Relaxed structures: amorphous SiO2/HfO2 with an oxide layer of 75% V and 25% Ag

Each slab has the added oxide between SiO2 below and HfO2 above. Learned potentials melted, quenched and relaxed it. DFT then relaxed only its middle, for up to 12 steps.

A slab (Ag2Hf24O112Si24V6), relaxed in r2SCAN:
168
Lattice="10.5 0 0 0 10.5 0 0 0 29" pbc="T T F"
O 9.397 2.346 5.043
O 8.346 4.826 5.05
O 0.727 4.237 5.076
Si 9.644 3.925 5.444
O 1.41 1.772 5.512
O 10.32 10.194 5.534
O 3.377 3.662 5.72
O 6.551 6.678 5.656
Si 10.37 1.303 5.829
Si 1.814 3.294 5.923
O 2.364 9.515 6.037
Si 7.235 5.285 6.166
O 6.019 4.172 6.311
O 4.699 8.564 6.262
Si 0.819 9.331 6.488
O 4.219 6.012 6.581
Si 5.361 7.169 6.648
Si 4.443 4.417 6.704
O 0.429 7.787 6.817
O 9.6 4.135 7.031
Si 3.451 9.07 7.166
O 9.992 1.498 7.41
O 1.483 3.366 7.521
O 7.773 5.666 7.676
O 2.749 7.837 8.004
O 0.869 9.965 7.988
O 4.112 3.984 8.229
Si 0.24 4.218 8.15
Si 1.226 7.245 8.165
O 5.928 7.349 8.176
O 4.053 10.207 8.169
O 0.948 5.666 8.261
Si 10.428 0.563 8.664
Si 7.006 6.388 8.933
O 8.964 0.108 9.313
O 0.525 7.936 9.416
O 10.313 3.608 9.549
Si 4.614 0.275 9.592
O 4.01 1.737 9.552
Si 3.748 3.306 9.651
O 6.261 0.304 9.759
O 0.758 1.292 9.809
O 8.242 6.95 9.841
O 2.245 3.695 10.062
O 6.159 5.628 10.092
Si 7.774 0.531 10.337
Si 0.987 2.755 10.559
O 8.006 2.073 10.867
O 4.712 3.732 10.878
O 3.985 9.981 10.903
Si 0.603 7.673 10.965
Si 8.727 6.258 11.229
O 10.341 6.307 11.335
O 8.364 4.665 11.434
Si 5.351 5.092 11.401
O 2.132 7.633 11.403
Si 8.839 3.142 11.748
O 10.343 8.882 11.665
O 7.964 10.114 11.69
O 1.996 1.972 11.777
O 10.432 3.072 11.829
O 4.189 6.146 11.79
O 8.037 6.872 12.546
Si 3.124 7.054 12.521
Si 9.333 9.789 12.474
Si 3.653 9.9 12.477
O 10.182 0.66 12.736
O 6.131 4.851 12.8
Si 1.265 1.158 12.914
O 3.856 8.398 13.121
O 2.2 10.32 13.098
O 4.749 0.346 13.259
O 8.498 3.094 13.398
O 2.24 6.311 13.677
Hf 7.767 5.303 13.768
O 9.06 9.128 13.924
O 9.893 5.552 14.18
O 0.989 1.984 14.323
V 9.73 2.214 14.591
V 0.796 6.274 14.739
V 5.403 0.348 14.861
O 0.469 7.882 15.13
O 6.355 9.413 15.084
O 6.066 1.903 15.182
O 7.22 6.827 15.225
O 9.115 0.739 15.341
O 7.115 4.213 15.502
V 9.708 9.461 15.538
Ag 2.755 8.656 15.633
O 9.681 3.244 15.77
O 4.228 0.17 16.009
O 1.261 5.507 16.199
O 4.849 7.34 16.225
V 6.392 7.944 16.179
V 6.025 3.319 16.372
O 0.642 10.001 16.444
O 4.605 4.206 16.478
O 8.614 8.817 16.557
Ag 8.085 0.535 17.64
O 6.028 1.908 17.749
O 6.113 9.364 17.703
O 6.651 6.891 17.936
O 2.966 1.564 18.035
O 6.651 4.32 17.956
O 3.012 9.457 17.99
O 10.149 1.522 18.057
O 9.866 4.382 18.14
Hf 4.828 5.712 18.059
O 2.961 6.54 18.112
O 9.86 6.913 18.108
Hf 4.642 0.216 18.24
Hf 1.284 0.38 18.151
Hf 1.01 5.672 18.19
Hf 8.266 5.525 18.511
O 1.507 4.079 19.302
O 4.536 4.143 19.32
O 0.987 9.362 19.447
Hf 9.93 2.829 19.498
Hf 6.516 2.884 19.546
Hf 2.966 8.107 19.503
Hf 6.481 8.339 19.515
O 8.227 9.336 19.524
Hf 3.005 2.833 19.596
Hf 9.84 8.239 19.631
O 4.711 9.391 19.837
O 8.154 4.15 19.934
O 4.8 6.847 19.859
O 1.239 1.592 20.04
O 4.782 1.567 19.99
O 8.143 1.678 19.971
O 1.207 6.854 19.996
O 8.149 6.831 20.068
O 2.955 2.734 21.654
O 6.455 2.736 21.655
O 9.949 2.738 21.657
O 2.954 7.986 21.666
O 6.456 7.988 21.668
O 9.948 7.989 21.669
O 2.957 0.207 21.852
O 6.458 0.208 21.855
O 9.956 0.21 21.855
O 2.957 5.461 21.858
O 6.459 5.461 21.86
O 9.957 5.463 21.862
Hf 1.206 1.323 22.138
Hf 4.708 1.322 22.138
Hf 8.206 1.326 22.14
Hf 1.207 6.575 22.152
Hf 4.709 6.574 22.151
Hf 8.207 6.579 22.155
Hf 2.957 3.985 23.241
Hf 6.458 3.985 23.243
Hf 9.957 3.987 23.244
Hf 2.957 9.241 23.247
Hf 6.457 9.24 23.249
Hf 9.956 9.242 23.25
O 1.206 2.693 23.608
O 4.707 2.692 23.61
O 8.205 2.693 23.615
O 1.204 7.946 23.622
O 4.706 7.945 23.623
O 8.204 7.946 23.63
O 1.21 5.133 23.675
O 4.707 5.132 23.673
O 8.209 5.134 23.676
O 1.208 10.388 23.669
O 4.706 10.388 23.67
O 8.207 10.389 23.672

A slab (Ag2Hf24O112Si24V6), relaxed in r2SCAN:
168
Lattice="10.5 0 0 0 10.5 0 0 0 30" pbc="T T F"
O 9.19 0.723 5.432
O 6.332 1.3 5.411
O 3.861 0.31 5.574
O 1.359 10.039 5.657
O 3.289 8.157 5.838
O 3.444 5.372 5.99
Si 7.74 1.018 6.185
Si 2.856 9.693 6.22
Si 10.483 0.13 6.303
Si 4.929 1.329 6.265
O 4.402 2.863 6.345
Si 3.821 6.833 6.617
O 5.456 6.79 6.634
Si 3.469 4.04 6.94
O 7.414 4.981 6.904
O 1.947 3.514 6.99
O 8.003 7.577 7
O 7.447 10.14 6.967
O 9.841 3.925 7.138
O 0.426 1.409 7.173
O 7.867 2.301 7.172
O 9.927 9.384 7.176
Si 6.879 6.454 7.329
Si 0.567 2.962 7.564
Si 8.284 3.799 7.6
Si 8.409 9.022 7.605
O 5.157 0.792 7.798
O 3.045 9.826 7.85
O 3.082 6.84 8.095
O 3.98 4.497 8.445
O 5.314 8.679 8.618
Si 4.472 10.071 8.624
O 6.716 6.516 8.948
O 0.556 2.949 9.182
O 8.104 3.951 9.191
O 8.279 9.181 9.197
Si 3.35 5.735 9.279
Si 5.664 7.495 9.739
O 4.18 0.12 10.092
O 2.126 5.005 10.086
O 4.411 6.543 10.21
Si 1.561 3.475 10.342
O 2.766 2.391 10.356
Si 9.347 9.09 10.411
O 0.074 10.165 10.458
O 10.132 7.659 10.598
Si 8.028 3.525 10.743
O 9.02 2.254 10.994
Si 3.432 1.127 11.102
O 6.206 8.19 11.09
O 6.573 3.008 11.257
O 6.492 0.348 11.456
O 8.569 4.783 11.633
O 2.364 0.158 11.823
O 0.741 3.37 11.75
O 8.485 9.318 11.758
Si 0.817 10.287 11.913
Si 6.885 9.376 11.975
O 4.445 1.736 12.195
Si 6.064 1.746 12.163
Si 0.032 7.441 12.169
Si 10.036 2.377 12.25
O 1.206 6.366 12.505
O 0.114 0.962 12.74
O 0.653 8.87 12.711
O 9.164 6.993 12.91
Si 8.772 5.416 13.132
O 9.118 2.862 13.486
O 6.508 9.2 13.541
O 6.592 1.745 13.682
O 4.803 4.66 13.727
O 7.392 5.242 13.923
Si 1.125 5.477 13.877
O 10.093 4.954 13.978
O 2.167 4.275 14.078
O 4.83 7.144 14.558
V 8.041 2.116 14.688
V 5.81 5.632 14.65
O 4.088 9.55 14.822
Ag 2.022 8.559 14.89
V 5.506 8.762 14.943
O 1.282 6.428 15.206
Hf 3.637 3.873 15.346
O 8.947 0.868 15.411
O 7.075 7.229 15.503
O 3.67 1.947 15.798
O 7.551 3.128 15.796
O 1.536 0.112 16.104
O 5.31 4.925 16.1
O 9.13 8.98 16.508
O 6.041 9.268 16.552
O 9.204 6.265 16.706
V 8.19 7.559 16.708
V 2.874 0.893 16.936
O 10.091 3.67 16.886
O 2.518 4.445 16.897
Hf 0.634 5.342 16.87
Hf 10.081 0.16 16.978
Ag 2.331 8.355 17.674
O 2.035 1.882 17.974
O 3.977 10.468 17.972
O 9.017 1.271 18.318
O 0.89 6.708 18.274
O 7.248 3.553 18.425
O 7.384 7.679 18.36
O 0.55 9.69 18.429
Hf 5.673 8.991 18.504
O 4.573 2.527 18.628
O 4.253 7.668 18.616
Hf 9.36 3.398 18.703
O 4.498 4.869 18.757
Hf 2.755 3.743 18.976
O 0.754 4.205 19.081
V 5.863 3.691 19.312
O 9.078 5.263 19.593
O 6.154 0.04 19.713
Hf 4.204 1.096 20.116
Hf 0.672 6.098 20.137
Hf 4.384 6.367 20.121
Hf 8.124 0.882 20.216
Hf 7.823 6.666 20.179
O 6.23 5.224 20.288
O 2.609 5.354 20.298
Hf 0.93 9.584 20.343
O 2.677 10.437 20.372
O 6.027 2.521 20.633
O 9.222 2.542 20.586
O 2.862 2.592 20.603
O 9.611 7.557 20.642
O 2.004 7.834 20.594
O 5.998 7.785 20.574
O 9.473 10.174 20.658
O 0.754 1.24 22.276
O 4.251 1.241 22.277
O 7.753 1.24 22.277
O 0.755 6.491 22.28
O 4.252 6.49 22.281
O 7.75 6.492 22.281
O 0.752 3.762 22.469
O 4.252 3.763 22.473
O 7.753 3.763 22.471
O 0.752 9.012 22.471
O 4.255 9.015 22.47
O 7.751 9.012 22.474
Hf 2.501 2.645 22.761
Hf 6.002 2.645 22.762
Hf 9.502 2.644 22.761
Hf 2.503 7.895 22.764
Hf 6.001 7.893 22.767
Hf 9.502 7.894 22.765
Hf 0.753 5.228 23.859
Hf 4.252 5.229 23.862
Hf 7.752 5.229 23.86
Hf 0.753 10.479 23.857
Hf 4.254 10.479 23.859
Hf 7.753 10.478 23.86
O 2.501 1.268 24.234
O 6.003 1.263 24.229
O 9.502 1.264 24.23
O 2.502 6.519 24.237
O 5.999 6.514 24.236
O 9.502 6.515 24.234
O 2.499 4.077 24.288
O 6.003 4.073 24.291
O 9.503 4.075 24.288
O 2.504 9.329 24.287
O 6.001 9.323 24.295
O 9.503 9.325 24.292

A slab (Ag2Hf24O112Si24V6), relaxed in r2SCAN:
168
Lattice="10.5 0 0 0 10.5 0 0 0 30" pbc="T T F"
O 3.067 4.83 5.472
O 4.667 7.1 5.54
O 5.625 4.54 5.592
O 2.52 8.545 5.667
O 5.421 1.825 5.853
O 1.335 2.779 5.882
O 0.708 10.421 5.925
Si 4.436 5.567 5.986
O 0.04 7.7 6.002
O 4.965 9.688 5.985
O 9.241 5.176 6.112
Si 4.02 8.399 6.276
O 3.071 0.876 6.373
O 7.597 3.036 6.351
Si 1.106 8.886 6.385
Si 1.522 1.25 6.487
Si 5.995 3.208 6.457
Si 2.011 4.146 6.514
Si 4.64 0.647 6.619
Si 10.241 6.297 6.78
O 1.077 5.396 6.968
Si 8.636 4.002 7.082
O 4.352 5.691 7.607
O 9.753 3.099 7.823
O 2.792 3.655 7.867
O 3.855 8.33 7.906
O 1.115 1.322 8.032
O 5.402 3.393 7.981
O 1.316 8.785 8.011
O 5.012 0.699 8.203
O 7.817 4.798 8.238
O 9.558 6.74 8.199
Si 4.153 4.334 8.466
Si 10.461 2.067 8.841
Si 2.661 8.774 8.928
Si 8.626 5.834 9.168
O 9.417 0.899 9.251
O 2.915 10.242 9.512
Si 4.366 0.426 9.655
O 4.123 4.584 10.043
O 9.553 4.946 10.138
O 2.656 7.668 10.081
O 0.45 2.739 10.215
O 7.799 6.77 10.197
O 7.832 9.718 10.379
O 4.122 1.758 10.548
O 5.25 9.907 10.522
Si 9.243 10.486 10.55
O 1.584 4.948 10.701
O 10.436 9.396 10.778
Si 0.186 4.168 10.951
Si 3.075 4.763 11.261
Si 6.563 9.613 11.378
Si 2.566 7.453 11.671
Si 7.751 7.11 11.797
O 9.189 0.862 11.916
Si 3.454 1.907 12.014
O 0.993 7.272 12.036
O 6.482 8.109 11.978
O 3.407 6.129 12.074
O 3.079 3.458 12.22
Si 10.493 8.531 12.164
O 2.245 0.852 12.29
O 9.021 7.952 12.433
O 3.079 8.78 12.446
O 10.237 4.057 12.491
O 6.757 0.196 12.567
O 7.668 5.77 12.671
Si 8.02 1.137 13.01
O 7.704 2.721 12.993
O 4.505 1.52 13.193
Si 2.235 9.969 13.176
O 0.682 9.488 13.316
Hf 8.59 4.343 13.608
O 8.473 0.704 14.499
O 3.03 10.256 14.566
V 4.379 1.008 14.856
O 4.729 4.398 14.944
O 6.082 1.85 15.245
O 7.369 4.349 15.325
O 9.897 4.554 15.277
Ag 10.41 2.027 15.414
O 3.519 2.062 15.689
V 5.919 3.619 15.732
Ag 2.711 4.293 15.796
O 5.265 10.095 15.799
O 2.589 8.039 16.052
Hf 7.369 0.514 16.224
V 4.156 8.683 16.3
O 5.178 7.398 16.382
O 1.323 5.792 16.497
O 8.547 9.372 16.513
V 10.164 5.355 16.769
O 9.039 6.757 16.845
O 8.683 1.743 16.971
O 1.485 2.442 17.153
O 5.571 3.34 17.414
V 8.918 8.274 17.723
Hf 1.899 7.39 17.924
O 0.142 8.698 17.907
O 9.761 4.174 17.972
O 3.928 8.859 18.009
O 6.606 0.645 18.256
O 6.712 5.75 18.322
O 7.089 8.446 18.289
O 0.402 0.669 18.503
O 3.428 0.837 18.487
O 3.541 6.249 18.492
V 1.843 1.899 18.645
O 0.383 6.317 18.632
Hf 5.466 7.211 18.591
Hf 9.306 2.085 18.808
Hf 5.086 2.079 18.896
O 3.108 3.18 19.1
O 7.835 3.058 19.567
O 8.938 8.777 19.626
O 0.561 2.917 19.656
O 1.971 8.585 19.721
Hf 7.054 9.861 19.843
Hf 0.07 4.903 19.944
Hf 0.239 9.744 19.896
Hf 7.041 4.771 19.981
Hf 3.671 4.862 20.025
Hf 3.587 9.858 19.979
O 5.346 8.706 20.093
O 5.32 3.562 20.183
O 8.887 0.673 20.323
O 1.907 0.577 20.507
O 5.303 0.711 20.46
O 8.816 5.71 20.489
O 5.324 6.077 20.46
O 1.868 5.602 20.557
O 0.098 4.704 22.117
O 3.595 4.702 22.118
O 7.095 4.704 22.116
O 0.097 9.954 22.115
O 3.595 9.953 22.116
O 7.097 9.954 22.114
O 0.098 1.981 22.31
O 3.597 1.98 22.311
O 7.096 1.98 22.309
O 0.097 7.231 22.311
O 3.597 7.229 22.313
O 7.098 7.23 22.309
Hf 1.846 0.868 22.6
Hf 5.346 0.867 22.599
Hf 8.847 0.868 22.598
Hf 1.846 6.117 22.602
Hf 5.346 6.116 22.602
Hf 8.847 6.117 22.601
Hf 0.098 3.453 23.7
Hf 3.597 3.452 23.701
Hf 7.097 3.452 23.7
Hf 0.097 8.704 23.7
Hf 3.598 8.703 23.701
Hf 7.098 8.703 23.697
O 1.848 2.305 24.124
O 5.347 2.307 24.124
O 8.846 2.305 24.123
O 1.844 4.747 24.077
O 5.346 4.748 24.076
O 8.847 4.746 24.073
O 1.847 7.556 24.126
O 5.348 7.558 24.123
O 8.847 7.556 24.125
O 1.845 9.998 24.074
O 5.347 9.998 24.073
O 8.845 9.997 24.071

A slab (Ag2Hf24O112Si24V6), relaxed in r2SCAN:
168
Lattice="10.5 0 0 0 10.5 0 0 0 30" pbc="T T F"
O 4.816 9.271 5.442
O 5.303 1.534 5.569
O 2.946 6.941 5.666
O 7.318 10.379 5.654
O 1.127 8.597 5.757
O 5.71 4.229 5.87
Si 5.718 0.02 6.016
O 1.994 0.681 6.086
O 0.053 6.23 6.233
O 5.503 6.865 6.15
Si 4.252 7.87 6.158
O 3.381 3.003 6.417
O 7.854 5.862 6.368
Si 1.434 7.113 6.351
O 9.991 10.393 6.36
O 0.699 2.908 6.526
Si 5.011 2.874 6.451
O 8.59 2.023 6.643
Si 1.025 9.971 6.585
Si 8.499 0.38 6.666
Si 6.28 5.552 6.657
Si 2.096 2.129 6.842
Si 9.253 5.872 7.201
Si 9.8 2.844 7.373
O 5.594 0.103 7.639
O 3.852 8.416 7.625
O 9.397 4.352 7.739
O 5.571 2.79 7.995
O 1.685 7.072 7.971
O 1.512 9.627 8.115
O 8.112 10.235 8.109
O 6.005 5.307 8.258
O 2.183 1.842 8.447
O 9.069 6.907 8.464
Si 2.499 8.381 8.507
O 10.091 1.973 8.71
Si 6.66 10.375 8.821
Si 5.738 3.947 9.134
Si 1.044 2.196 9.518
O 4.186 4.298 9.519
O 6.23 8.973 9.529
O 6.868 0.98 10.009
O 1.565 3.694 9.986
Si 8.804 6.499 10.127
O 2.714 8.391 10.075
O 7.191 6.553 10.231
O 6.725 3.597 10.299
O 3.946 1.474 10.475
Si 2.958 4.352 10.543
Si 6.269 7.818 10.644
O 0.949 1.307 10.857
O 9.266 5.083 10.927
O 2.559 5.878 10.939
O 4.831 7.201 11.018
Si 7.018 2.189 11.072
O 9.314 7.71 11.119
Si 3.228 7.317 11.151
O 8.508 2.526 11.635
O 3.617 3.648 11.852
V 4.114 1.915 11.971
O 6.918 8.403 12.005
Si 9.333 3.877 12.073
O 5.919 2.066 12.267
Si 1.061 1.873 12.381
O 0.35 3.356 12.393
Si 8.474 8.281 12.423
O 4.386 10.393 12.513
O 2.849 7.932 12.602
O 8.876 9.804 12.841
O 2.563 1.726 12.936
O 0.268 0.94 13.404
V 3.783 9.202 13.463
O 8.757 4.286 13.565
O 8.638 7.349 13.732
Si 9.913 10.256 13.99
Ag 4.7 6.339 14.175
O 5.079 8.394 14.211
O 4.224 4.34 14.363
O 0.085 8.97 14.636
O 2.808 9.954 14.65
Si 8.368 4.264 15.136
O 9.201 0.548 15.307
O 6.784 3.866 15.299
V 5.046 3.554 15.519
Hf 9.544 7.49 15.516
O 4.449 1.939 15.596
Ag 6.601 8.783 15.641
O 8.785 5.625 15.877
O 9.111 3.131 16.13
Hf 3.237 0.467 16.285
O 0.979 1.764 16.31
V 9.876 1.589 16.496
O 0.84 7.37 16.691
O 8.493 8.635 16.724
O 4.641 9.709 16.721
O 4.527 4.267 17.023
O 1.472 9.921 17.034
V 1.299 8.513 17.83
O 9.436 0.819 18.101
O 3.477 0.712 18.372
O 2.462 5.691 18.441
O 6.88 3.071 18.549
O 2.98 8.32 18.494
O 6.477 8.283 18.482
O 6.604 0.278 18.59
Hf 8.216 9.436 18.568
O 6.804 5.557 18.674
O 10.193 5.66 18.728
Hf 4.848 9.55 18.716
Hf 5.258 4.246 18.834
O 10.265 8.697 18.776
O 10.409 3.222 18.937
Hf 8.548 4.284 19.058
V 1.343 4.58 19.081
O 2.437 3.246 19.253
Hf 10.019 1.493 20.033
Hf 3.203 1.56 20.108
Hf 6.684 1.62 20.062
Hf 3.082 6.95 20.091
Hf 6.539 6.99 20.073
O 4.933 2.756 20.155
Hf 10.054 7.087 20.173
O 8.284 8.086 20.179
O 4.766 8.063 20.277
O 8.425 2.792 20.438
O 4.785 5.523 20.418
O 8.431 0.231 20.484
O 1.341 0.711 20.49
O 1.374 7.8 20.504
O 4.847 0.247 20.556
O 8.418 5.541 20.626
O 1.389 5.229 20.651
O 3.116 1.417 22.226
O 6.612 1.414 22.227
O 10.116 1.413 22.232
O 3.118 6.667 22.234
O 6.613 6.663 22.236
O 10.113 6.663 22.236
O 3.111 4.14 22.428
O 6.612 4.139 22.428
O 10.117 4.136 22.427
O 3.112 9.392 22.431
O 6.614 9.386 22.426
O 10.113 9.387 22.423
Hf 1.362 0.003 22.713
Hf 4.865 0.001 22.714
Hf 8.363 0.002 22.713
Hf 1.363 5.252 22.721
Hf 4.862 5.254 22.721
Hf 8.365 5.253 22.718
Hf 3.113 2.664 23.813
Hf 6.611 2.666 23.811
Hf 10.114 2.667 23.814
Hf 3.113 7.917 23.818
Hf 6.614 7.915 23.818
Hf 10.114 7.919 23.815
O 1.371 1.371 24.186
O 4.865 1.371 24.185
O 8.356 1.374 24.183
O 1.361 3.811 24.246
O 4.859 3.811 24.242
O 8.365 3.813 24.238
O 1.369 6.624 24.19
O 4.864 6.62 24.195
O 8.365 6.623 24.192
O 1.359 9.064 24.24
O 4.865 9.061 24.239
O 8.364 9.065 24.239

A slab (Ag2Hf24O112Si24V6), relaxed in r2SCAN:
168
Lattice="10.5 0 0 0 10.5 0 0 0 30" pbc="T T F"
O 3.835 1.949 5.422
O 5.42 7.312 5.421
O 4.566 9.791 5.504
O 7.179 9.641 5.582
O 4.214 4.76 5.669
O 2.009 0.063 5.855
O 0.617 8.298 5.912
O 9.753 10.49 5.914
O 0.619 5.64 6.048
O 2.869 7.014 5.96
Si 5.799 8.831 5.987
Si 3.579 0.453 6.065
Si 4.319 6.324 6.164
O 7.817 1.751 6.271
Si 3.627 3.347 6.268
Si 8.202 0.136 6.394
O 2.006 3.444 6.445
Si 0.658 9.84 6.41
Si 1.352 7.005 6.508
O 9.778 3.491 6.556
Si 0.667 4.243 6.878
Si 8.435 2.931 7.256
O 3.978 0.544 7.643
O 5.976 8.555 7.58
O 4.425 3.103 7.664
O 7.401 4.099 7.779
O 4.625 6.351 7.767
O 0.725 9.852 8.019
O 8.092 10.269 7.989
O 1.272 7.04 8.142
Si 4.677 1.736 8.502
O 0.771 4.534 8.477
O 8.822 2.155 8.623
Si 5.634 7.336 8.593
O 6.238 1.427 8.826
Si 7.788 0.97 9.037
O 6.863 6.361 9.043
Si 7.303 4.817 9.217
Si 1.508 5.756 9.257
Si 1.104 10.181 9.533
Ag 9.078 7.555 9.721
O 4.69 7.882 9.775
O 1.018 1.279 9.856
O 3.87 2.29 9.852
O 2.823 4.952 9.855
O 2.468 9.405 9.942
O 6.22 3.954 10.005
O 8.707 4.824 10.052
O 10.414 9.519 10.416
O 0.799 6.436 10.549
O 7.932 0.52 10.559
Si 3.874 8.968 10.623
Si 3.313 3.592 10.701
O 4.714 10.337 10.74
O 7.435 8.414 10.841
Si 0.773 1.981 11.333
O 9.938 2.933 11.514
O 2.029 2.996 11.533
Si 6.036 3.559 11.569
Si 8.991 4.277 11.589
Si 7.622 9.761 11.62
O 4.484 4.091 11.758
O 5.924 1.996 11.851
Si 10.363 9.699 12.044
Si 5.233 0.579 12.105
Si 0.458 6.59 12.147
O 3.601 8.237 12.083
O 7.49 4.028 12.199
O 0.705 0.61 12.3
O 9.775 5.497 12.373
O 0.29 8.179 12.498
O 8.903 9.882 12.63
O 6.394 10.118 12.643
O 3.913 0.708 13.017
O 1.769 6.324 13.094
V 2.827 7.679 13.564
O 2.24 9.119 14.243
V 3.073 0.324 14.521
O 3.812 6.984 14.716
O 6.817 4.669 14.801
O 2.1 1.67 14.907
O 4.171 0.072 15.609
O 9.047 6.126 15.721
V 7.354 5.541 16.011
O 6.053 6.804 16.392
V 1.539 2.267 16.607
V 4.343 6.722 16.554
O 10.461 1.786 16.665
O 0.522 7.873 16.907
O 1.872 3.892 17.048
Ag 0.095 10.096 17.009
V 9.666 6.97 17.163
O 7.53 4.574 17.364
O 3.944 5.351 17.358
O 2.476 1.187 17.479
O 3.702 7.938 17.478
O 8.393 8.044 17.482
O 9.732 6.016 18.645
Hf 2.639 4.438 19
O 3.893 2.829 19.135
O 9.152 2.863 19.219
O 1.875 6.407 19.206
O 1.368 9.884 19.192
O 6.667 10.011 19.233
O 9.169 10.084 19.169
O 1.37 2.844 19.299
O 6.675 2.873 19.288
O 6.977 6.478 19.34
O 3.884 10.004 19.259
Hf 7.974 4.552 19.404
Hf 2.684 8.325 19.355
Hf 7.91 8.387 19.441
Hf 2.734 1.166 19.558
Hf 7.99 1.218 19.664
O 4.272 4.945 20.314
Hf 0.319 6.343 20.629
O 4.261 7.953 20.564
O 9.511 8.025 20.632
Hf 5.256 2.996 20.662
Hf 0.057 9.915 20.722
Hf 5.298 9.958 20.713
Hf 0.035 2.954 20.753
O 9.454 4.786 20.848
Hf 5.557 6.412 20.774
O 4.213 1.226 21.027
O 9.418 1.174 21.093
O 1.505 4.642 21.108
O 1.504 8.175 21.142
O 1.444 1.1 21.187
O 6.704 1.151 21.218
O 6.717 4.627 21.175
O 6.724 8.266 21.197
O 0.321 2.909 22.842
O 5.566 2.924 22.84
O 0.325 6.412 22.843
O 5.569 6.414 22.841
O 0.318 9.918 22.836
O 5.568 9.912 22.833
O 2.845 2.918 23.04
O 8.095 2.918 23.035
O 2.848 6.416 23.036
O 8.1 6.412 23.03
O 2.845 9.917 23.028
O 8.092 9.914 23.04
Hf 1.73 1.166 23.322
Hf 6.982 1.166 23.322
Hf 1.732 4.667 23.328
Hf 6.979 4.667 23.325
Hf 1.732 8.167 23.32
Hf 6.981 8.161 23.322
Hf 4.316 2.918 24.426
Hf 9.566 2.913 24.424
Hf 4.317 6.417 24.426
Hf 9.565 6.412 24.423
Hf 4.316 9.916 24.416
Hf 9.568 9.913 24.421
O 0.359 1.161 24.796
O 3.169 1.165 24.847
O 5.608 1.168 24.789
O 8.419 1.167 24.849
O 0.359 4.662 24.797
O 5.61 4.669 24.8
O 0.359 8.168 24.79
O 3.169 8.17 24.847
O 5.609 8.167 24.793
O 8.419 8.159 24.849
O 3.168 4.67 24.857
O 8.418 4.667 24.852
